Relaxed surfaces of GaAlAs2 (R3m)

Miller indices refer to the conventional cell with roughly a = 4.0 Å, c = 19.6 Å. A slab's termination, or an adsorbate's site, needn't be the most stable one. Unless it was free, the lattice is the bulk crystal's, which may come from another functional.

A (11-20) slab (7 Al, 14 As and 7 Ga atoms), relaxed in r2SCAN:
28
Lattice="6.948 0 0 -2.3166 6.5513 0 0 0 25.9757" pbc="T T F"
As 2.376 0.77 6.745
As 4.706 4.046 6.751
Al 2.586 3.082 7.433
Ga -2.052 6.361 7.426
Al 3.382 0.06 8.88
Ga 5.706 3.33 8.898
As 5.704 0.87 8.993
As 1.078 4.153 8.988
Ga 6.892 0.041 11.002
As 2.269 0.856 10.956
Al 2.243 3.317 10.999
As 4.572 4.128 10.964
Al 3.397 0.048 12.988
As 5.718 0.865 12.988
Ga 5.719 3.324 12.988
As 1.087 4.145 12.988
Ga 6.892 0.041 14.974
As 2.269 0.856 15.02
Al 2.243 3.317 14.977
As 4.572 4.128 15.012
As 5.704 0.87 16.982
As 1.078 4.153 16.988
Al 3.382 0.06 17.096
Ga 5.706 3.33 17.077
Al 2.586 3.082 18.543
Ga -2.052 6.361 18.55
As 2.376 0.77 19.231
As 4.706 4.046 19.224

A (01-18) slab (7 Al, 14 As and 7 Ga atoms), relaxed in r2SCAN with the first 12 atoms held:
28
Lattice="4.0119 0 0 0 11.3469 0 0 0 25.9833" pbc="T T F"
As 0 1.413 10.984
Ga 2.006 2.836 10.99
As 0 7.091 10.99
Al 2.006 8.503 10.982
As 2.006 4.254 12.996
Al 0 5.666 12.987
As 2.006 9.923 12.99
Ga 0 11.345 12.996
As 0 1.417 15.002
Al 2.006 2.829 14.993
As 0 7.086 14.996
Ga 2.006 8.508 15.001
As 0 1.277 6.775
As 0 6.933 6.765
Al 2.006 2.437 7.441
Ga 2.006 8.119 7.429
Al 0 0.041 8.904
Ga 0 5.715 8.923
As 2.006 4.29 8.99
As 2.006 9.964 8.998
As 2.006 4.291 16.982
As 2.006 9.957 17.004
Al 0 0.032 17.065
Ga 0 5.721 17.079
Ga 2.006 2.443 18.54
Al 2.006 8.104 18.559
As 0 1.266 19.208
As 0 6.936 19.228

A (10-11) slab (10 Al, 20 As and 10 Ga atoms), relaxed in r2SCAN with the first 16 atoms held:
40
Lattice="6.948 0 0 2.3166 7.6821 0 0 0 29.7626" pbc="T T F"
As 3.476 1.047 12.101
As 4.634 4.888 12.101
Ga 1.159 1.746 12.529
Ga 2.318 5.587 12.529
As 6.943 0.001 13.813
As 8.101 3.843 13.813
Al 4.624 0.701 14.241
Al 5.782 4.542 14.241
As 4.634 2.793 15.522
As 5.792 6.634 15.522
Ga 2.318 3.491 15.95
Ga 3.476 7.333 15.95
As 1.153 1.747 17.234
As 2.312 5.588 17.234
Al 5.782 2.447 17.662
Al 6.94 6.288 17.662
As 6.091 1.052 6.796
As 6.799 3.476 6.822
Al 3.923 1.053 7.841
Al 4.967 4.645 7.847
As 4.684 6.977 8.559
As 3.293 3.184 8.746
Ga 6.907 0.116 8.981
Ga 7.866 3.818 9.071
As 8.104 5.969 10.272
As 6.918 2.069 10.451
Al 5.789 6.645 10.816
Al 4.597 2.796 10.864
As 5.836 4.523 18.938
As 4.7 0.681 18.965
Ga 2.352 1.399 19.337
Ga 3.526 5.198 19.368
As 2.277 3.514 20.615
As 3.504 7.304 20.59
Al 5.868 0.342 21.23
Al 6.877 4.206 21.192
Ga 3.692 2.287 22.177
Ga 5.321 7.579 22.189
As 6.012 2.403 22.581
As 7.188 6.197 22.568

A (01-15) slab (6 Al, 12 As and 6 Ga atoms), relaxed in r2SCAN with the first 10 atoms held:
24
Lattice="4.0119 0 0 2.006 8.7431 0 0 0 28.5848" pbc="T T F"
As 2.006 6.897 11.202
Al 4.012 2.753 12.176
As 2.006 1.38 12.509
Ga 2.006 5.981 13.484
As 4.012 4.596 13.805
Al 2.006 0.451 14.779
As 2.006 7.822 15.112
Ga 4.012 3.68 16.088
As 2.006 2.295 16.409
Al 2.006 6.893 17.382
As 2.006 5.781 7.09
Al 4.012 7.042 7.495
As 2.006 0.481 8.55
Ga 4.012 1.827 8.471
Al 2.006 5.125 9.477
As 4.012 3.758 9.904
Ga 4.012 8.283 10.94
As 4.012 5.505 17.717
Ga 2.006 1.487 18.802
As 4.012 0.043 18.944
Al 4.012 4.538 20.073
As 2.006 3.173 20.491
Ga 2.006 7.306 20.875
As 4.012 6.339 21.796
